Relaxed surfaces of CdTiO3 (R3c)

Miller indices refer to the conventional cell with roughly a = 5.3 Å, c = 13.7 Å. A slab's termination, or an adsorbate's site, needn't be the most stable one. Unless it was free, the lattice is the bulk crystal's, which may come from another functional.

A (10-14) slab (16 Cd, 48 O and 16 Ti atoms), relaxed in r2SCAN with the first 32 atoms held:
80
Lattice="9.3619 0 0 3.2364 8.7847 0 0 0 25.7007" pbc="T T F"
Cd 1.598 1.114 11.404
Cd 4.747 3.31 11.404
Cd 7.897 5.506 11.404
Cd 11.046 7.703 11.404
Ti 7.772 2.155 11.539
Ti 10.921 4.351 11.539
Ti 4.709 6.547 11.539
Ti 7.858 8.744 11.539
O 6.368 0.587 11.734
O 8.964 3.576 11.734
O 3.305 4.979 11.734
O 5.901 7.968 11.734
O 2.02 2.758 12.85
O 6.436 3.138 12.85
O 8.319 7.151 12.85
O 3.373 7.53 12.85
O 4.116 0.931 13.347
O 8.509 1.344 13.347
O 10.415 5.323 13.347
O 5.446 5.737 13.347
Cd 6.192 1.054 14.154
Cd 9.341 3.25 14.154
Cd 3.129 5.446 14.154
Cd 6.279 7.642 14.154
Ti 3.004 2.094 14.289
Ti 6.153 4.291 14.289
Ti 9.303 6.487 14.289
Ti 12.452 8.683 14.289
O 1.6 0.526 14.484
O 4.196 3.516 14.484
O 7.899 4.919 14.484
O 10.496 7.908 14.484
O 8.629 7.358 7.385
O 6.624 3.328 7.457
O 4.285 1.116 7.94
O 8.808 1.539 7.937
O 10.643 5.325 7.94
Cd 6.484 1.216 8.022
O 5.438 5.956 7.961
Cd 6.617 7.766 8.203
Cd 9.404 3.538 8.438
Cd 3.314 5.603 8.537
Ti 6.26 4.465 8.694
Ti 9.48 6.596 8.658
O 1.817 0.61 8.9
O 10.872 8.058 8.875
Ti 9.309 0.218 8.998
Ti 3.295 2.069 9.016
O 4.278 3.628 9.028
O 8.044 5.174 9.07
O 1.749 3.183 10.09
O 3.745 7.205 10.12
O 8.175 7.7 10.147
O 6.823 2.772 10.177
O 8.939 0.95 10.687
O 3.857 1.456 10.707
O 5.801 5.33 10.744
O 10.216 5.822 10.735
O 1.735 3.312 15.558
O 3.615 7.061 15.61
O 8.004 7.465 15.647
O 6.477 2.607 15.666
O 3.709 1.353 16.227
O 8.672 0.853 16.309
O 5.729 5.246 16.322
Cd 4.6 3.315 16.777
O 9.848 5.588 16.892
Ti 7.544 8.61 16.94
Cd 7.757 5.059 16.955
Ti 7.259 1.746 17.075
Ti 4.419 6.536 17.128
Cd 10.897 7.536 17.054
Ti 1.661 4.109 17.172
O 3.323 4.917 17.517
O 6.022 0.343 17.635
Cd 1.173 0.784 17.613
O 6.007 7.793 17.564
O 7.582 3.127 18.063
O 3.43 7.611 18.213
O 1.42 2.773 18.272

A (11-20) slab (8 Cd, 24 O and 8 Ti atoms), relaxed in r2SCAN with the first 16 atoms held:
40
Lattice="5.5044 0 0 0.2953 7.6737 0 0 0 24.9467" pbc="T T F"
O 5.573 5.666 10.651
Ti 0.047 0.032 11.135
Cd 3.013 2.045 11.135
Ti 0.195 3.869 11.135
Cd 3.16 5.882 11.135
O 5.426 1.829 11.618
O 3.898 4.079 12.221
O 1.764 7.223 12.242
O 1.146 4.079 12.725
O 4.516 7.223 12.705
O 2.674 1.829 13.329
Ti 2.799 0.032 13.812
Cd 0.26 2.045 13.812
Ti 2.947 3.869 13.812
Cd 0.408 5.882 13.812
O 2.821 5.666 14.296
O 4.468 0.056 7.566
O 1.144 4.112 7.603
O 2.511 1.88 8.076
Cd 0.153 1.916 8.288
Cd 5.597 5.825 8.379
Ti 2.959 0.093 8.543
Ti 2.636 3.81 8.559
O 3.111 5.726 8.651
O 1.004 0.154 9.536
O 4.472 3.356 9.48
O 3.74 0.238 10.169
O 1.789 3.581 10.178
O 0.988 0.238 14.778
O 4.541 3.581 14.769
O 3.757 0.154 15.41
O 1.719 3.356 15.467
O 0.358 5.726 16.295
Ti 0.207 0.093 16.404
Ti 5.388 3.81 16.388
Cd 2.845 5.825 16.568
Cd 2.906 1.916 16.658
O 5.263 1.88 16.871
O 3.897 4.112 17.344
O 1.716 0.056 17.381

A (10-14) slab (8 Cd, 24 O and 8 Ti atoms), relaxed in r2SCAN with the first 16 atoms held:
40
Lattice="5.3548 0 0 0 7.6793 0 0 0 25.2041" pbc="T T F"
Cd 0 2.159 10.907
Cd 0 5.999 10.907
Ti 2.677 0.14 11.043
Ti 2.677 3.979 11.043
O 2.194 1.931 11.238
O 3.161 5.77 11.238
O 4.247 3.446 12.354
O 1.107 7.286 12.354
O 3.764 0.281 12.85
O 1.591 4.12 12.85
Cd 2.677 2.054 13.657
Cd 2.677 5.893 13.657
Ti 0 0.034 13.793
Ti 0 3.874 13.793
O 0.483 1.825 13.988
O 4.871 5.665 13.988
O 3.669 0.383 7.378
O 1.685 4.223 7.378
Cd 2.628 2.157 8.114
Cd 2.727 5.997 8.114
O 0.382 2.034 8.207
O 4.973 5.873 8.207
Ti 5.146 0.245 8.407
Ti 0.208 4.084 8.407
O 3.749 3.591 9.389
O 1.606 7.431 9.389
O 4.323 0.389 10.026
O 1.032 4.229 10.026
O 3.743 3.448 14.849
O 1.611 7.288 14.849
O 4.301 0.192 15.456
O 1.054 4.031 15.456
Ti 2.902 3.624 16.459
Ti 2.453 7.464 16.459
Cd 0.081 1.762 16.623
Cd 5.274 5.602 16.623
O 2.347 1.822 16.678
O 3.008 5.661 16.678
O 4.395 3.508 17.443
O 0.959 7.348 17.443

A (10-10) slab (14 Cd, 42 O and 14 Ti atoms), relaxed in r2SCAN with the first 26 atoms held:
70
Lattice="5.3548 0 0 0 13.6627 0 0 0 24.6831" pbc="T T F"
Ti 0 2.334 10.802
O 3.161 5.517 10.814
Cd 0 5.918 10.802
Ti 0 9.166 10.802
O 2.194 12.348 10.814
Cd 0 12.75 10.802
O 3.785 0.962 11.15
O 1.57 7.794 11.15
O 1.087 0.962 11.987
O 4.268 7.794 11.987
Ti 2.677 0.057 12.348
Cd 2.677 3.641 12.348
Ti 2.677 6.888 12.348
Cd 2.677 10.473 12.348
O 4.871 3.239 12.359
O 0.483 10.071 12.359
O 1.107 5.517 12.696
O 4.247 12.348 12.696
O 3.764 5.517 13.533
O 1.591 12.348 13.533
O 3.161 0.962 13.905
Cd 0 1.364 13.893
Ti 0 4.611 13.893
O 2.194 7.794 13.905
Cd 0 8.195 13.893
Ti 0 11.443 13.893
O 5.05 1.23 6.738
O 0.305 8.061 6.738
Cd 5.337 3.22 7.52
Cd 0.018 10.052 7.52
O 2.099 3.448 7.919
O 4.345 5.256 7.888
Ti 0.12 6.779 7.905
O 3.256 10.28 7.919
O 1.01 12.087 7.888
Ti 5.235 13.61 7.905
O 1.737 6.193 8.59
O 3.617 13.024 8.59
Ti 2.864 4.629 9.05
Ti 2.491 11.461 9.05
Cd 2.677 1.467 9.229
Cd 2.678 8.298 9.229
O 0.543 0.867 9.342
O 4.812 7.699 9.342
O 4.229 3.159 9.537
O 1.126 9.991 9.537
O 1.499 3.353 10.45
O 3.856 10.184 10.45
O 1.52 3.163 14.226
O 3.835 9.994 14.226
O 4.233 3.372 15.115
O 1.122 10.203 15.115
O 0.703 5.702 15.331
O 4.652 12.534 15.331
Ti 2.655 2.298 15.497
Ti 2.699 9.129 15.497
Cd 2.866 5.357 15.711
Cd 2.488 12.188 15.711
O 1.434 0.724 15.835
O 3.921 7.555 15.835
Ti 5.319 6.751 16.671
Ti 0.036 13.582 16.671
O 2.03 3.344 16.812
O 3.325 10.175 16.812
O 4.228 1.302 16.973
O 1.127 8.134 16.973
Cd 5.205 3.342 17.184
Cd 0.15 10.174 17.184
O 4.557 5.4 17.598
O 0.798 12.231 17.598

A (02-21) slab (20 Cd, 60 O and 20 Ti atoms), relaxed in r2SCAN with the first 36 atoms held:
100
Lattice="9.6188 0 0 2.981 10.2863 0 0 0 26.1854" pbc="T T F"
O 8.486 1.46 11.174
O 9.976 6.603 11.174
Ti 8.013 3.253 11.378
Ti 9.504 8.396 11.378
O 5.605 0.01 11.492
O 7.095 5.154 11.492
O 2.017 4.487 11.922
O 3.507 9.63 11.922
Cd 1.789 2.269 11.977
Cd 3.279 7.412 11.977
O 6.221 2.641 12.317
O 7.712 7.784 12.317
Ti 4.863 1.378 12.521
Ti 6.354 6.521 12.521
O 3.071 0.263 12.635
O 4.562 5.406 12.635
Cd 8.257 0.395 13.12
O 8.755 3.541 13.065
Cd 9.748 5.538 13.12
O 10.245 8.684 13.065
O 3.676 2.853 13.46
O 5.167 7.997 13.46
Ti 3.204 4.647 13.664
Ti 4.695 9.79 13.664
O 0.796 1.404 13.778
O 2.286 6.547 13.778
O 5.336 0.738 14.208
O 6.826 5.881 14.208
Cd 6.598 3.663 14.263
Cd 8.088 8.806 14.263
O 1.412 4.035 14.603
O 2.902 9.178 14.603
Ti 9.673 2.772 14.807
Ti 11.163 7.915 14.807
O 7.881 1.657 14.921
O 9.371 6.8 14.921
O 9.171 8.742 7.225
O 7.858 3.741 7.428
O 2.063 1.683 7.455
Cd 4.517 9.977 7.685
O 4.665 2.965 7.921
O 5.925 8.218 7.947
Cd 9.717 2.822 8.198
Ti 6.291 3.851 8.196
Ti 7.697 8.897 8.154
Cd 10.897 7.997 8.304
O 8.805 0.795 8.639
O 4.422 0.347 8.73
O 10.335 5.931 8.683
Ti 3.291 2.11 8.784
O 5.898 5.591 8.755
O 3.413 8.462 8.8
O 2.164 3.583 9.226
Ti 4.766 7.1 9.188
Cd 6.581 0.832 9.534
Cd 8.233 5.894 9.592
O 8.176 8.152 9.74
O 6.666 3.061 9.798
O 1.641 0.658 9.959
O 3.32 6.026 9.975
Ti 1.604 5.114 10.062
Ti 9.521 0.077 10.17
O 9.322 3.932 10.298
O 10.799 9.157 10.298
Cd 6.393 9.573 10.711
O 3.872 2.145 10.762
Cd 4.782 4.151 10.826
O 5.426 7.51 10.785
Cd 4.962 6.795 15.308
Cd 3.45 1.97 15.373
O 4.001 4.792 15.384
O 5.636 10.164 15.413
O 10.015 9.352 15.814
Ti 6.567 0.984 15.864
O 8.548 4.187 15.881
O 5.525 2.582 16.14
Ti 7.981 6.139 16.051
O 7.032 7.931 16.135
O 0.599 1.824 16.346
O 2.082 6.938 16.368
Cd 10.683 4.962 16.814
O 6.228 5.392 16.837
Ti 6.021 9.348 16.999
Cd 12.214 10.128 16.959
O 4.537 8.125 17.164
Ti 4.832 4.364 17.28
O 3.148 2.849 17.433
O 7.347 1.112 17.567
O 8.943 6.349 17.561
Ti 3.086 7.256 17.843
Cd 9.425 8.472 17.791
O 7.627 9.897 17.838
Ti 1.568 2.102 17.882
Cd 7.883 3.341 17.894
O 1.914 0.3 18.139
O 3.61 5.531 18.195
Cd 5.13 1.543 18.462
O 10.054 3.388 18.488
O 11.579 8.512 18.521
O 5.767 3.507 18.672

A (10-14) slab (24 Cd, 72 O and 24 Ti atoms), relaxed in r2SCAN with the first 48 atoms held:
120
Lattice="9.3619 0 0 0.1736 13.1771 0 0 0 25.7007" pbc="T T F"
Cd 1.598 1.114 11.404
Cd 4.747 3.31 11.404
Cd 7.897 5.506 11.404
Cd 1.685 7.703 11.404
Cd 4.834 9.899 11.404
Cd 7.984 12.095 11.404
Ti 7.772 2.155 11.539
Ti 1.559 4.351 11.539
Ti 4.709 6.547 11.539
Ti 7.858 8.744 11.539
Ti 1.646 10.94 11.539
Ti 4.796 13.136 11.539
O 6.368 0.587 11.734
O 8.964 3.576 11.734
O 3.305 4.979 11.734
O 5.901 7.968 11.734
O 0.242 9.371 11.734
O 2.839 12.361 11.734
O 2.02 2.758 12.85
O 6.436 3.138 12.85
O 8.319 7.151 12.85
O 3.373 7.53 12.85
O 5.256 11.543 12.85
O 0.311 11.923 12.85
O 4.116 0.931 13.347
O 8.509 1.344 13.347
O 1.053 5.323 13.347
O 5.446 5.737 13.347
O 7.352 9.716 13.347
O 2.383 10.129 13.347
Cd 6.192 1.054 14.154
Cd 9.341 3.25 14.154
Cd 3.129 5.446 14.154
Cd 6.279 7.642 14.154
Cd 9.428 9.838 14.154
Cd 3.216 12.034 14.154
Ti 3.004 2.094 14.289
Ti 6.153 4.291 14.289
Ti 9.303 6.487 14.289
Ti 3.091 8.683 14.289
Ti 6.24 10.879 14.289
Ti 9.39 13.075 14.289
O 1.6 0.526 14.484
O 4.196 3.516 14.484
O 7.899 4.919 14.484
O 1.134 7.908 14.484
O 4.836 9.311 14.484
O 7.433 12.3 14.484
O 6.635 3.388 7.414
O 8.748 7.44 7.447
O 8.756 1.452 7.92
O 1.298 5.228 7.904
O 5.456 5.994 7.931
O 7.517 9.926 7.87
O 2.408 10.263 7.929
O 4.256 0.915 7.988
Cd 6.437 1.377 8.216
Cd 6.661 7.765 8.236
Cd 0.243 9.539 8.194
Cd 9.403 3.433 8.508
Cd 3.316 5.614 8.591
Cd 3.325 12.134 8.563
Ti 6.262 4.508 8.67
Ti 0.162 6.448 8.674
O 5.001 9.55 8.757
O 7.58 12.47 8.827
O 1.74 0.628 8.874
O 4.281 3.582 8.913
O 1.615 7.896 8.913
Ti 9.275 0.151 8.992
Ti 3.295 2.06 8.994
O 8.071 5.161 9.025
Ti 3.186 8.98 8.986
Ti 6.538 10.89 8.971
O 1.776 3.137 10.046
O 0.704 11.54 10.042
O 5.027 12.019 10.043
O 6.833 2.751 10.116
O 3.823 7.273 10.058
O 8.168 7.734 10.097
O 8.917 0.905 10.636
O 2.824 9.784 10.62
O 7.101 10.269 10.613
O 3.88 1.435 10.652
O 5.786 5.326 10.673
O 0.868 5.807 10.654
O 0.587 11.533 15.445
O 6.614 2.638 15.512
O 1.735 3.236 15.478
O 3.581 7.099 15.522
O 7.939 7.348 15.529
O 4.919 11.962 15.486
O 7.085 10.061 16.093
O 8.857 1.008 16.205
O 5.688 5.201 16.166
O 3.736 1.389 16.299
O 0.514 5.68 16.469
O 2.359 9.62 16.476
Cd 4.778 3.224 16.9
Cd 7.753 5.158 16.931
Ti 7.431 8.433 16.901
Cd 1.53 1.24 17.038
Ti 7.385 1.819 16.965
Ti 1.635 4.262 17.009
Ti 1.395 11.164 17.015
Ti 4.604 12.763 17.043
Ti 4.329 6.493 17.056
Cd 1.338 7.726 17.28
O 6.153 0.5 17.422
O 3.348 4.847 17.442
O 5.824 7.68 17.445
O 2.696 12.446 17.388
Cd 7.447 11.677 17.571
Cd 4.309 9.478 17.654
O 7.275 3.272 17.966
O 8.768 8.279 18
O 1.059 3.097 18.137
O 5.187 11.37 18.11
O 3.323 7.516 18.177
O 9.444 11.271 18.164
